Relaxed point defects in TaSr2Au3O6 (P6322)

Each is one defect in a periodic cell, named by the atoms that it adds and removes. Nearby atoms may have rearranged, and its site needn't be the most stable one. Unless it was free, the lattice is the bulk crystal's, which may come from another functional.

One O vacancy (Au18O35Sr12Ta6, charge +2), loosely relaxed in r2SCAN:
71
Lattice="9.3363 5.3903 0 0 10.7806 0 0 0 12.137" pbc="T T T"
Au 1.817 7.491 0.007
Au 2.455 10.834 0.033
Au 4.996 12.88 0.029
Au 2 3.128 0.14
O 5.488 5.12 1.973
O 2.046 7.625 2.016
O 8.444 7.742 1.981
O 4.763 8.829 1.968
O 2.431 10.565 2.023
O 5.2 12.986 2.027
O 7.879 14.172 1.99
O 1.674 3.313 2.134
Sr 9.328 16.119 2.484
Sr 3.068 5.393 2.651
Sr 6.133 10.79 2.699
Ta 6.192 3.616 3.08
Ta 3.097 8.977 3.062
Ta 0.089 3.322 3.335
Sr 6.173 7.17 3.292
Sr 3.184 12.52 3.464
Sr 9.318 12.751 3.518
O 0.831 5.038 3.942
O 7.623 9.202 3.965
O 4.506 3.805 4.115
O 7.251 4.988 4.059
O 3.776 7.399 4.066
O 1.407 9.259 4.095
O 4.166 10.317 4.113
O 6.877 12.785 4.075
O 0.692 1.788 4.218
Au 0.89 5.399 5.987
Au 7.275 5.402 6.046
Au 4.14 7.208 6.043
Au 7.299 9.032 5.988
Au 4.135 3.612 6.09
Au 1.052 9.085 6.082
Au 4.153 10.741 6.091
Au 7.197 12.594 6.057
Au 1.033 1.678 6.209
O 0.948 5.818 7.965
O 7.233 5.811 8.026
O 4.516 7.058 8.012
O 0.705 8.801 8.042
O 6.964 8.758 7.96
O 4.081 11.195 8.049
O 7.599 12.468 8.02
O 3.791 3.357 8.06
O 1.383 1.657 8.162
Sr 6.214 3.636 8.847
Sr 9.329 9.012 8.803
Sr 3.098 8.991 8.859
Ta 6.227 7.214 9.014
Ta 9.299 12.622 9.024
Ta 3.147 12.58 9.114
Sr 3.102 5.42 9.389
Sr 6.226 10.789 9.388
Sr 9.327 5.414 9.5
O 5.492 5.707 10.12
O 1.653 7.331 10.133
O 7.894 7.391 10.137
O 5.279 8.602 10.112
O 8.542 11.133 10.133
O 8.355 13.99 10.137
O 2.408 11.046 10.181
O 4.827 12.713 10.166
O 2.227 3.177 10.272
Au 0.264 5 11.76
Au 5.514 5.432 12.113
Au 8.144 7.638 12.114
Au 5.012 8.695 12.104
Au 8.085 14.049 12.125

One Sr vacancy (Au18O36Sr11Ta6, charge -2), relaxed in r2SCAN:
71
Lattice="9.3363 5.3903 0 0 10.7806 0 0 0 12.137" pbc="T T T"
Au 2.098 3.349 0.042
Au 8.084 7.282 0.041
Au 8.494 10.931 0.051
O 1.696 3.61 1.991
O 5.366 5.064 1.981
O 2.271 7.511 1.987
O 8.503 7.502 1.993
O 4.808 8.988 1.987
O 8.474 10.45 1.999
O 2.264 10.453 1.991
O 5.384 12.892 1.977
O 7.928 14.385 1.976
Ta 0 3.593 3.032
Sr 3.114 5.389 3.031
Sr 0.002 7.187 3.03
Sr 6.224 7.184 3.028
Ta 3.114 8.983 3.05
Sr 0.001 10.779 3.033
Sr 6.224 10.78 3.036
Sr 3.113 12.576 3.03
Ta 6.226 14.372 3.012
O 0.837 2.115 4.069
O 4.527 3.594 4.07
O 0.866 5.054 4.071
O 7.077 5.057 4.076
O 3.956 7.503 4.084
O 1.408 8.99 4.081
O 7.635 8.995 4.065
O 3.972 10.45 4.088
O 7.073 12.905 4.074
Au 1.266 1.894 6.017
Au 0.844 5.524 6.023
Au 7.226 8.736 6.013
Au 4.278 3.399 6.069
Au 7.034 5.357 6.077
Au 4.169 7.259 6.084
Au 1.094 8.924 6.081
Au 4.08 10.742 6.091
Au 7.365 12.793 6.074
O 1.707 1.634 7.929
O 0.838 6.025 7.938
O 6.794 8.484 7.929
O 4.036 3.24 8.055
O 7.023 5.66 8.06
O 4.346 7.005 8.067
O 0.795 8.898 8.065
O 4.212 11.024 8.073
O 7.628 12.648 8.058
Sr 3.116 8.978 8.977
Sr 0.004 0.284 9.097
Sr 2.867 5.242 9.103
Ta 6.106 7.111 9.1
Ta 0.005 7.324 9.1
Sr 6.48 10.632 9.103
Ta 3.242 12.501 9.099
Sr 6.23 14.37 9.215
O 5.138 5.638 10.133
O 1.72 7.258 10.139
O 5.303 8.627 10.141
O 2.324 11.051 10.141
O 5.004 12.404 10.128
O 8.551 14.293 10.131
O 2.542 3.09 10.268
O 7.648 7.04 10.262
O 8.496 11.433 10.273
Au 5.264 5.367 12.117
Au 1.988 7.398 12.123
Au 5.047 8.792 12.124
Au 2.307 10.763 12.128
Au 5.178 12.657 12.111
Au 8.24 14.323 12.113

One Ta vacancy (Au18O36Sr12Ta5, charge -5), loosely relaxed in r2SCAN:
71
Lattice="9.3363 5.3903 0 0 10.7806 0 0 0 12.137" pbc="T T T"
Au 5.367 5.393 0.015
Au 5.105 12.735 0.016
Au 8.201 14.224 0.016
O 2.266 3.699 1.809
O 8.31 6.976 1.809
O 8.101 10.898 1.812
O 2.284 7.53 1.946
O 4.781 8.997 1.943
O 5.421 5.071 1.987
O 2.263 10.433 1.951
O 5.352 12.943 1.989
O 7.903 14.338 1.988
Sr 2.99 1.87 3.019
Ta 6.224 3.597 3.017
Sr 0.002 7.046 3.013
Sr 6.352 7.263 3.013
Ta 3.11 8.987 3.045
Sr 3.15 5.41 3.05
Sr 6.183 10.808 3.061
Sr 9.334 16.132 3.066
O 4.551 3.588 4.117
O 7.05 5.051 4.12
O 3.997 7.561 4.074
O 1.434 8.933 4.077
O 3.904 10.462 4.079
O 7.069 12.937 4.119
O 1.065 1.603 4.261
O 1.204 5.514 4.262
O 7.075 9.068 4.254
Au 4.246 7.357 6.047
Au 1.127 8.818 6.048
Au 4.296 3.419 6.084
Au 7.034 5.34 6.09
Au 3.962 10.772 6.051
Au 7.338 12.804 6.087
Au 1.179 1.663 6.167
Au 1.09 5.583 6.169
Au 7.071 8.928 6.16
O 4.529 7.164 8.036
O 0.823 8.669 8.039
O 3.978 11.122 8.04
O 4.022 3.258 8.071
O 7.035 5.667 8.075
O 7.617 12.637 8.073
O 1.379 1.773 8.18
O 0.885 5.697 8.182
O 7.073 8.7 8.174
Sr 3.112 8.986 9.013
Ta 3.11 1.8 9.104
Sr 0 3.594 9.129
Sr 3.121 5.397 9.09
Ta 0 7.186 9.103
Ta 6.227 7.191 9.097
Sr 6.217 10.786 9.088
Sr 9.335 16.163 9.099
Sr 6.223 3.595 9.199
O 2.281 3.316 10.029
O 7.949 7.154 10.033
O 8.44 11.1 10.033
O 1.724 7.243 10.129
O 5.32 8.654 10.128
O 2.297 11.064 10.134
O 5.348 5.74 10.163
O 4.809 12.548 10.163
O 8.514 14.061 10.166
Au 2.272 3.556 12.041
Au 8.168 7.039 12.043
Au 8.235 10.976 12.045
Au 2.011 7.403 12.114
Au 5.031 8.818 12.112
Au 2.289 10.742 12.121

One Au vacancy (Au17O36Sr12Ta6, charge -1), loosely relaxed in r2SCAN:
71
Lattice="9.3363 5.3903 0 0 10.7806 0 0 0 12.137" pbc="T T T"
Au 5.362 5.397 0.002
Au 1.987 7.31 0.009
Au 8.188 7.361 0.002
Au 5.116 8.825 0.01
Au 8.483 10.792 0.004
O 1.697 3.639 1.971
O 5.363 5.066 1.991
O 2.27 7.479 1.987
O 8.485 7.51 1.984
O 4.832 8.993 1.984
O 2.244 10.45 2.013
O 8.476 10.455 1.985
O 5.405 12.897 1.968
O 7.922 14.38 1.982
Sr 3.105 12.552 2.944
Ta 0.006 3.593 3.023
Ta 6.218 3.593 3.035
Sr 0.006 7.189 3.033
Ta 3.068 9.06 2.959
Sr 0.027 10.773 3.02
Sr 6.224 10.777 3.048
Sr 3.12 5.409 3.112
Sr 6.205 7.194 3.074
O 0.862 2.128 4.063
O 4.527 3.57 4.074
O 0.843 5.058 4.09
O 7.087 5.051 4.088
O 3.954 7.528 4.087
O 1.401 8.962 4.095
O 7.648 8.994 4.086
O 3.989 10.46 4.08
O 7.071 12.899 4.082
Au 1.148 1.999 6.057
Au 4.227 3.405 6.067
Au 0.833 5.382 6.073
Au 7.087 5.385 6.071
Au 4.243 7.377 6.059
Au 1.143 8.782 6.075
Au 7.357 8.828 6.069
Au 4.009 10.775 6.069
Au 7.367 12.738 6.064
O 1.4 1.818 8.039
O 3.949 3.257 8.04
O 7.649 12.564 8.047
O 0.84 5.716 8.054
O 7.084 5.726 8.053
O 4.532 7.207 8.054
O 0.857 8.652 8.07
O 7.071 8.662 8.053
O 3.989 11.096 8.056
Sr 3.118 5.372 9.024
Sr 0.004 3.592 9.111
Sr 6.203 3.588 9.055
Ta 0.004 7.188 9.114
Ta 6.217 7.188 9.101
Sr 0.022 10.787 9.114
Sr 6.221 10.785 9.088
Sr 3.107 9.007 9.184
Ta 3.07 12.503 9.172
O 2.27 3.297 10.147
O 5.358 5.719 10.148
O 2.241 11.112 10.116
O 4.832 12.576 10.144
O 1.698 7.146 10.161
O 7.921 7.179 10.155
O 5.401 8.666 10.164
O 8.47 11.111 10.157
O 8.481 14.048 10.151
Au 1.987 3.476 12.123
Au 5.117 12.751 12.119
Au 8.177 14.194 12.134

One interstitial O atom (Au18O37Sr12Ta6, charge -2), relaxed in r2SCAN:
73
Lattice="9.3363 5.3903 0 0 10.7806 0 0 0 12.137" pbc="T T T"
Au 1.888 3.272 0.007
Au 5.542 5.401 0.01
Au 1.904 7.498 0.006
Au 8.036 7.624 0.012
Au 4.999 8.66 0.008
Au 2.592 10.768 0.004
Au 8.686 10.795 0.015
Au 5.002 12.922 0.007
Au 8.033 13.915 0.007
O 1.677 3.429 2.01
O 5.522 5.127 2.014
O 2.14 7.605 2.013
O 8.307 7.694 2.042
O 4.834 8.782 2.029
O 2.517 10.51 2.035
O 8.653 10.577 2.033
O 5.192 12.984 2.028
O 7.85 14.123 2.03
Sr 0.003 10.778 2.287
Sr 6.226 10.78 2.595
Sr 3.112 5.386 2.66
Ta 3.134 8.98 3.096
Ta 9.328 8.998 3.093
Ta 6.214 14.357 3.094
Sr 6.26 7.179 3.369
Sr 3.089 12.547 3.361
Sr 9.325 12.608 3.368
O 0.69 2.07 4.122
O 4.469 3.757 4.093
O 7.204 4.948 4.12
O 1.024 5.025 4.1
O 3.845 7.373 4.095
O 1.447 9.148 4.117
O 7.613 9.221 4.112
O 4.18 10.354 4.117
O 6.878 12.764 4.116
Au 1.042 1.805 6.083
Au 4.139 3.602 6.072
Au 1.054 5.385 6.081
Au 7.256 5.386 6.084
Au 4.141 7.165 6.075
Au 1.04 8.972 6.078
Au 7.225 9.054 6.075
Au 4.231 10.78 6.081
Au 7.222 12.506 6.078
O 1.441 1.62 8.045
O 7.213 5.821 8.046
O 0.685 8.72 8.042
O 6.881 8.796 8.038
O 4.182 11.202 8.042
O 7.617 12.336 8.04
O 3.842 3.392 8.052
O 1.02 5.749 8.059
O 4.471 7.014 8.055
Sr 3.092 9.007 8.785
Sr 9.324 8.95 8.797
Sr 6.257 14.378 8.788
Ta 6.215 7.204 9.06
Ta 3.133 12.574 9.064
Ta 9.329 12.558 9.062
Sr 3.113 5.386 9.487
Sr 6.225 10.78 9.561
Sr 0 10.779 9.822
O 2.137 3.169 10.142
O 5.516 5.655 10.14
O 1.685 7.338 10.138
O 7.846 7.438 10.118
O 5.19 8.575 10.125
O 2.52 11.037 10.115
O 8.651 10.989 10.13
O 4.834 12.782 10.125
O 8.307 13.856 10.123
O 0.009 0.02 12.125

One interstitial Sr atom (Au18O36Sr13Ta6, charge +2), loosely relaxed in r2SCAN:
73
Lattice="9.3363 5.3903 0 0 10.7806 0 0 0 12.137" pbc="T T T"
Au 8.381 10.781 0
Sr 0.02 0.032 0.897
O 2.36 7.478 1.949
O 8.538 7.492 1.938
O 2.214 10.424 1.939
O 7.936 14.463 1.938
O 1.688 3.689 1.954
O 5.306 5.018 1.956
O 4.854 9.097 1.982
O 8.383 10.434 1.983
O 5.463 12.828 1.975
Sr 3.103 1.802 2.881
Sr 0.014 7.205 2.87
Sr 6.236 7.18 2.89
Ta 0 3.637 3.006
Ta 6.199 3.58 2.996
Ta 3.153 8.969 2.998
Sr 3.118 5.394 3.213
Sr 6.231 10.789 3.325
O 0.939 2.221 4.09
O 4.535 3.512 4.061
O 0.782 5.107 4.067
O 6.941 5.093 4.099
O 4.039 7.562 4.064
O 1.465 8.851 4.093
O 7.663 8.889 4.075
O 3.866 10.491 4.07
O 7.165 12.984 4.065
Sr 0.002 10.773 4.329
Au 4.261 3.359 6.044
Au 4.293 7.412 6.049
Au 7.43 12.805 6.045
Au 1.254 2.179 6.097
Au 0.782 5.383 6.056
Au 6.824 5.374 6.104
Au 1.257 8.592 6.095
Au 7.368 8.734 6.053
Au 3.881 10.792 6.054
O 3.987 3.224 8.026
O 0.794 5.688 8.038
O 4.535 7.233 8.032
O 7.087 8.611 8.03
O 3.913 11.1 8.031
O 7.659 12.606 8.023
O 1.428 1.87 8.068
O 6.992 5.688 8.073
O 0.895 8.594 8.064
Sr 9.33 16.164 8.813
Sr 3.107 5.385 8.932
Sr 6.219 10.775 8.874
Ta 6.19 7.203 9.126
Sr 3.108 8.969 9.15
Ta 9.325 12.533 9.122
Ta 3.139 12.585 9.121
Sr 0.001 3.591 9.164
Sr 6.209 3.59 9.151
O 7.931 7.157 10.123
O 2.224 11.099 10.119
O 4.834 12.502 10.149
O 8.488 14.062 10.118
O 2.336 3.303 10.158
O 5.292 5.752 10.154
O 1.692 7.101 10.152
O 5.418 8.715 10.153
O 8.399 11.115 10.154
Au 2.01 3.491 12.123
Au 5.306 5.393 12.124
Au 2.024 7.296 12.117
Au 7.998 7.749 12.07
Au 5.14 8.918 12.134
Au 2.712 10.725 12.061
Au 5.152 12.664 12.129
Au 7.964 13.88 12.07

One interstitial Au atom (Au19O36Sr12Ta6, charge +1), relaxed in r2SCAN:
73
Lattice="9.3363 5.3903 0 0 10.7806 0 0 0 12.137" pbc="T T T"
Au 1.923 3.335 0.014
Au 5.507 5.398 0.004
Au 1.915 7.479 0.015
Au 5.018 8.693 0.008
Au 0.005 10.667 0.014
Au 8.582 10.774 0.013
Au 2.609 10.873 0.037
Au 5.052 12.808 0.011
Au 7.968 13.87 0.002
O 1.677 3.484 2.004
O 5.477 5.1 1.991
O 2.156 7.609 2.005
O 8.377 7.617 2
O 4.804 8.853 1.999
O 8.584 10.535 2.007
O 2.437 10.552 2.029
O 5.235 12.948 2.007
O 7.866 14.172 2
Sr 3.102 5.405 2.724
Sr 6.213 10.777 2.775
Sr 9.334 5.397 3.017
Ta -0.001 3.627 3.081
Ta 6.179 3.577 3.08
Ta 3.134 8.979 3.088
Sr 3.105 1.807 3.328
Sr 6.221 7.184 3.269
Sr 9.326 12.581 3.305
O 0.728 2.091 4.123
O 4.487 3.748 4.099
O 0.977 5.021 4.104
O 7.158 4.982 4.102
O 3.856 7.432 4.1
O 1.427 9.107 4.117
O 7.626 9.13 4.097
O 4.098 10.375 4.128
O 6.916 12.824 4.113
Au 1.085 1.87 6.084
Au 4.15 3.582 6.076
Au 1.019 5.389 6.084
Au 7.181 5.387 6.07
Au 4.18 7.225 6.077
Au 1.069 8.911 6.083
Au 7.265 8.951 6.067
Au 4.131 10.772 6.098
Au 7.27 12.579 6.074
O 1.453 1.669 8.046
O 7.178 5.792 8.035
O 6.944 8.736 8.04
O 7.649 12.392 8.036
O 3.852 3.367 8.056
O 1.001 5.763 8.062
O 4.514 7.048 8.055
O 0.73 8.694 8.052
O 4.109 11.182 8.064
Sr 0.013 3.592 8.841
Sr 6.231 14.369 8.822
Sr 3.116 8.984 8.868
Ta 3.149 1.821 9.083
Ta 0.004 7.145 9.077
Ta 6.213 7.199 9.073
Sr 0.007 10.782 9.152
Sr 3.126 5.399 9.442
Sr 6.234 10.77 9.393
O 5.51 5.667 10.15
O 7.924 7.359 10.133
O 8.315 13.902 10.146
O 2.184 3.197 10.163
O 1.675 7.314 10.163
O 5.263 8.585 10.154
O 8.606 11.014 10.155
O 2.437 11.065 10.166
O 4.844 12.714 10.152
Au 8.119 7.622 12.13

Sr in place of one Ta atom (Au18O36Sr13Ta5, charge -3), relaxed in r2SCAN:
72
Lattice="9.3363 5.3903 0 0 10.7806 0 0 0 12.137" pbc="T T T"
O 2.145 3.605 1.915
O 8.271 7.116 1.914
O 8.259 10.841 1.918
O 5.39 5.041 1.958
O 2.276 7.536 1.962
O 4.779 8.981 1.959
O 2.276 10.433 1.965
O 5.392 12.932 1.953
O 7.891 14.376 1.956
Ta 6.223 3.595 3.015
Sr 3.157 5.419 3.017
Sr -0.001 7.225 3.046
Sr 6.194 7.169 3.048
Sr 0.001 10.729 3.023
Sr 6.178 10.806 3.008
Sr 3.144 12.561 3.042
Sr -0.001 3.594 3.056
Ta 3.111 8.985 3.053
O 4.55 3.607 4.1
O 7.072 5.034 4.106
O 3.937 7.536 4.111
O 1.442 8.996 4.109
O 3.958 10.423 4.108
O 7.045 12.921 4.102
O 1.062 1.71 4.162
O 1.106 5.456 4.167
O 7.17 9.013 4.158
Au 1.203 1.741 6.104
Au 4.266 3.428 6.069
Au 7.057 5.353 6.078
Au 1.011 5.558 6.11
Au 4.22 7.358 6.083
Au 1.138 8.837 6.08
Au 7.12 8.87 6.1
Au 3.972 10.751 6.083
Au 7.338 12.769 6.072
O 1.395 1.786 8.12
O 3.974 3.266 8.052
O 0.867 5.707 8.124
O 7.062 5.7 8.057
O 4.516 7.176 8.065
O 0.842 8.671 8.063
O 7.071 8.676 8.116
O 3.971 11.101 8.065
O 7.632 12.593 8.053
Ta 3.105 1.802 9.101
Sr 6.222 3.594 9.112
Sr 3.111 5.391 9.095
Sr 9.335 5.391 9.091
Ta 6.231 7.19 9.101
Sr 3.11 8.984 9.1
Sr 9.335 8.985 9.135
Sr 6.223 10.781 9.087
Ta 9.334 12.571 9.104
O 2.282 3.292 10.094
O 5.354 5.717 10.14
O 1.706 7.201 10.147
O 7.933 7.16 10.094
O 5.362 8.66 10.145
O 2.265 11.098 10.149
O 8.453 11.113 10.096
O 4.822 12.563 10.135
O 8.493 14.067 10.138
Au 2.203 3.479 12.109
Au 5.365 5.381 12.124
Au 8.134 7.13 12.108
Au 1.996 7.384 12.128
Au 5.053 8.816 12.124
Au 2.277 10.767 12.132
Au 8.335 10.963 12.112
Au 5.116 12.749 12.117
Au 8.186 14.229 12.12

Sr in place of one Au atom (Au17O36Sr13Ta6, charge +1), relaxed in r2SCAN:
72
Lattice="9.3363 5.3903 0 0 10.7806 0 0 0 12.137" pbc="T T T"
Au 5.334 5.394 0.005
Au 8.235 7.259 0
Au 8.472 10.791 0.003
Au 8.239 14.288 0.004
Au 2.019 3.348 0.063
Au 5.045 12.777 0.073
O 2.291 7.576 1.91
O 4.737 9.056 1.889
O 1.742 3.539 2.036
O 5.341 5.061 1.973
O 8.541 7.45 1.977
O 8.477 10.408 1.958
O 7.913 14.443 1.982
O 5.311 12.911 2.05
O 2.224 10.552 2.238
Sr 9.321 12.564 2.923
Ta 6.218 3.626 3.042
Sr 3.093 5.407 3.037
Sr 6.216 7.206 2.952
Ta 9.329 8.965 3.032
Sr 6.247 10.791 3.023
Ta 3.099 9.008 3.071
Sr 9.327 16.153 3.287
Sr 3.128 1.816 3.388
O 0.793 2.14 4.136
O 4.552 3.697 4.133
O 0.826 5.06 4.075
O 7.018 5.106 4.091
O 3.982 7.504 4.052
O 1.391 8.84 4.073
O 7.627 8.968 4.069
O 4.095 10.376 4.119
O 7.083 12.927 4.071
Au 4.3 7.27 6.016
Au 1.073 8.697 6.026
Au 1.084 2.083 6.102
Au 4.285 3.513 6.115
Au 0.818 5.379 6.075
Au 7 5.375 6.077
Au 7.349 8.796 6.066
Au 4.133 10.774 6.067
Au 7.36 12.762 6.068
O 4.559 7.083 7.999
O 0.787 8.635 7.993
O 4.096 11.185 8.012
O 1.391 1.946 8.058
O 3.985 3.278 8.081
O 0.822 5.71 8.073
O 7.011 5.663 8.058
O 7.084 8.627 8.066
O 7.628 12.594 8.066
Sr 3.128 8.963 8.733
Sr 9.324 5.41 8.836
Sr 3.092 5.372 9.094
Ta 6.216 7.152 9.099
Sr 6.246 10.769 9.112
Ta 3.099 12.554 9.06
Ta 9.327 12.597 9.106
Sr 9.318 8.995 9.224
Sr 6.214 14.354 9.2
O 2.221 11.007 9.884
O 1.747 7.248 10.092
O 5.313 8.653 10.087
O 2.289 3.202 10.221
O 5.33 5.726 10.173
O 7.914 7.111 10.157
O 8.468 11.158 10.183
O 4.731 12.505 10.246
O 8.546 14.108 10.162
Au 2.018 7.437 12.067
Au 5.063 8.796 12.064
Sr 2.598 10.765 12.126

Ta in place of one Sr atom (Au18O36Sr11Ta7, charge +3), loosely relaxed in r2SCAN:
72
Lattice="9.3363 5.3903 0 0 10.7806 0 0 0 12.137" pbc="T T T"
Au 8.208 7.145 0.014
Au 2.055 10.873 0.013
Au 8.345 14.345 0.01
O 4.562 8.977 1.938
O 5.455 13.091 1.94
O 1.676 3.347 2.01
O 5.562 5.2 2.012
O 8.574 7.038 2.043
O 2.022 7.632 2.011
O 8.591 10.282 1.953
O 1.775 10.601 2.04
O 8.246 14.716 2.037
Sr 3.09 5.392 2.466
Sr 6.204 10.778 2.732
Ta 9.315 5.394 2.925
Ta 6.282 3.658 3.022
Ta 9.335 8.889 3.042
Ta 2.993 9.018 3.033
Sr 3.122 1.894 3.396
Sr 0.052 7.11 3.415
Sr 6.104 7.159 3.42
O 0.61 1.615 4.039
O 7.607 5.131 4.041
O 7.615 8.971 4.003
O 1.059 9.425 4.035
O 3.921 10.458 4.008
O 7.065 12.916 4.003
O 4.73 3.883 4.117
O 0.973 4.727 4.131
O 3.574 7.553 4.12
Au 7.319 8.822 6.02
Au 3.949 10.791 6.022
Au 7.344 12.727 6.017
Au 0.985 1.638 6.062
Au 4.277 3.598 6.08
Au 0.953 5.246 6.1
Au 7.399 5.438 6.063
Au 4.049 7.308 6.084
Au 0.892 9.085 6.055
O 1.383 1.714 8.024
O 3.86 3.325 8.018
O 0.913 5.756 8.032
O 7.141 5.755 8.023
O 4.508 7.093 8.018
O 0.763 8.714 8.02
O 7.008 8.688 8
O 3.99 11.142 7.998
O 7.629 12.524 7.995
Sr 6.207 3.601 8.966
Sr 3.092 8.986 8.969
Sr 9.319 8.986 8.986
Ta 3.093 1.795 9.056
Ta 6.216 7.192 9.058
Ta 9.313 12.589 9.062
Sr 6.205 10.786 9.216
Sr 3.093 5.394 9.316
Sr 9.322 5.396 9.28
O 2.188 3.208 10.146
O 5.44 5.701 10.143
O 1.662 7.276 10.142
O 5.316 8.622 10.133
O 8.516 11.105 10.144
O 4.783 12.64 10.128
O 7.884 7.262 10.17
O 2.322 11.093 10.167
O 8.418 14.002 10.167
Au 1.913 3.222 12.133
Au 5.557 5.475 12.135
Au 1.805 7.495 12.132
Au 4.945 8.762 12.094
Au 8.578 10.73 12.109
Au 5.084 12.882 12.092

Ta in place of one Au atom (Au17O36Sr12Ta7, charge +4), loosely relaxed in r2SCAN:
72
Lattice="9.3363 5.3903 0 0 10.7806 0 0 0 12.137" pbc="T T T"
Au 1.886 3.221 0.021
Au 8.063 7.515 0.01
Au 8.65 10.819 0.013
Au 4.834 12.657 0.065
Ta 3.27 10.429 0.24
O 4.434 9.351 1.636
O 2.197 10.722 1.711
O 2.099 7.823 1.939
O 1.604 3.463 1.988
O 5.456 5.202 1.98
O 8.273 7.669 2.002
O 8.578 10.58 2.015
O 5.1 12.971 2.015
O 7.791 14.227 1.96
Sr 3.034 5.436 2.599
Sr 9.186 5.465 2.642
Sr 6.207 10.857 2.829
Ta 6.149 3.643 3.051
Ta 9.283 9.038 3.105
Ta 2.981 9.017 3.222
Sr 9.235 12.613 3.341
Sr 6.249 7.174 3.41
Sr 2.995 1.95 3.464
O 3.803 7.53 4.038
O 3.978 10.489 4.021
O 4.429 3.89 4.051
O 0.972 5.037 4.095
O 7.165 4.99 4.077
O 7.55 9.201 4.077
O 1.301 9.275 4.068
O 6.834 12.898 4.111
O 0.59 2.078 4.168
Au 4.192 3.672 6.03
Au 4.203 7.167 6.022
Au 7.315 8.945 6.049
Au 1.008 1.723 6.134
Au 7.316 5.293 6.068
Au 1.072 5.389 6.086
Au 0.98 9.077 6.083
Au 4.014 10.788 6.052
Au 7.254 12.641 6.061
O 3.93 3.354 8.026
O 4.605 6.893 7.966
O 7.081 8.64 8.009
O 7.707 12.4 8.002
O 1.464 1.5 8.14
O 7.368 5.65 8.053
O 1.091 5.751 8.077
O 0.74 8.754 8.052
O 4.081 11.109 8.064
Sr 3.17 8.865 8.688
Ta 3.211 1.878 8.929
Sr 0.069 3.547 8.9
Sr 6.339 14.327 8.897
Ta 0.047 7.146 9.028
Ta 6.349 7.065 8.957
Sr 6.315 10.697 9.246
Sr 3.173 5.389 9.497
Sr 0.085 10.702 9.591
O 5.34 8.505 9.994
O 5.572 5.625 10.127
O 1.765 7.373 10.14
O 8.674 11.035 10.145
O 2.266 3.032 10.193
O 7.933 7.261 10.157
O 4.761 12.512 10.207
O 8.426 13.886 10.167
O 2.511 10.692 10.724
Au 5.114 8.618 11.945
Au 5.546 5.433 12.125
Au 1.906 7.757 12.089
Au 8.069 14.001 12.129

Au in place of one Sr atom (Au19O36Sr11Ta6, charge +1), loosely relaxed in r2SCAN:
72
Lattice="9.3363 5.3903 0 0 10.7806 0 0 0 12.137" pbc="T T T"
Au 5.487 5.377 0.029
Au 1.909 7.516 0.017
Au 7.965 13.932 0.007
Au 5.064 8.607 0.051
Au 8.4 5.519 1.231
O 8.417 7.595 1.935
O 2.569 10.331 1.925
O 1.613 3.487 1.963
O 5.42 5.029 2.012
O 2.168 7.549 1.999
O 4.924 8.698 2.047
O 8.601 10.577 1.974
O 5.211 12.91 1.98
O 7.836 14.358 1.973
Sr 6.201 10.739 2.718
Sr 3.08 5.381 2.769
Ta 0.032 3.69 3.147
Ta 3.171 8.923 3.113
Ta 6.039 3.543 3.187
Sr 2.89 12.401 3.164
Sr 6.33 7.083 3.347
Sr 9.332 12.801 3.254
O 7.602 9.132 4.049
O 6.934 12.771 4.042
O 4.307 3.549 4.071
O 0.92 5.161 4.075
O 3.963 7.312 4.074
O 4.127 10.37 4.104
O 0.747 2.299 4.228
O 6.888 4.84 4.293
O 1.63 8.966 4.253
Au 7.225 8.978 6.025
Au 7.286 12.567 6.025
Au 1.077 1.873 6.134
Au 4.035 3.482 6.069
Au 1.023 5.51 6.056
Au 4.201 7.171 6.061
Au 4.148 10.789 6.068
Au 7.151 5.363 6.188
Au 1.108 8.914 6.162
O 1.034 5.852 8.043
O 6.897 8.776 8.005
O 4.11 11.211 8.045
O 7.655 12.416 8.007
O 1.399 1.59 8.09
O 3.799 3.382 8.066
O 7.274 5.828 8.138
O 4.533 7.052 8.057
O 0.666 8.822 8.126
Sr 0.021 3.624 8.693
Sr 6.214 3.615 8.775
Sr 3.101 9.014 8.815
Ta 3.113 1.803 9.072
Ta 6.214 7.241 9.066
Ta 9.335 12.592 9.051
Sr 3.122 5.418 9.448
Sr 6.231 10.796 9.4
Sr 9.322 5.423 9.536
O 2.135 3.216 10.135
O 7.954 7.506 10.119
O 8.634 11.039 10.129
O 4.821 12.741 10.138
O 5.531 5.698 10.179
O 1.674 7.364 10.165
O 5.262 8.597 10.175
O 2.399 11.068 10.163
O 8.288 13.921 10.169
Au 1.844 3.313 12.116
Au 8.208 7.823 12.083
Au 2.48 10.709 12.128
Au 8.656 10.779 12.124
Au 5.061 12.849 12.129
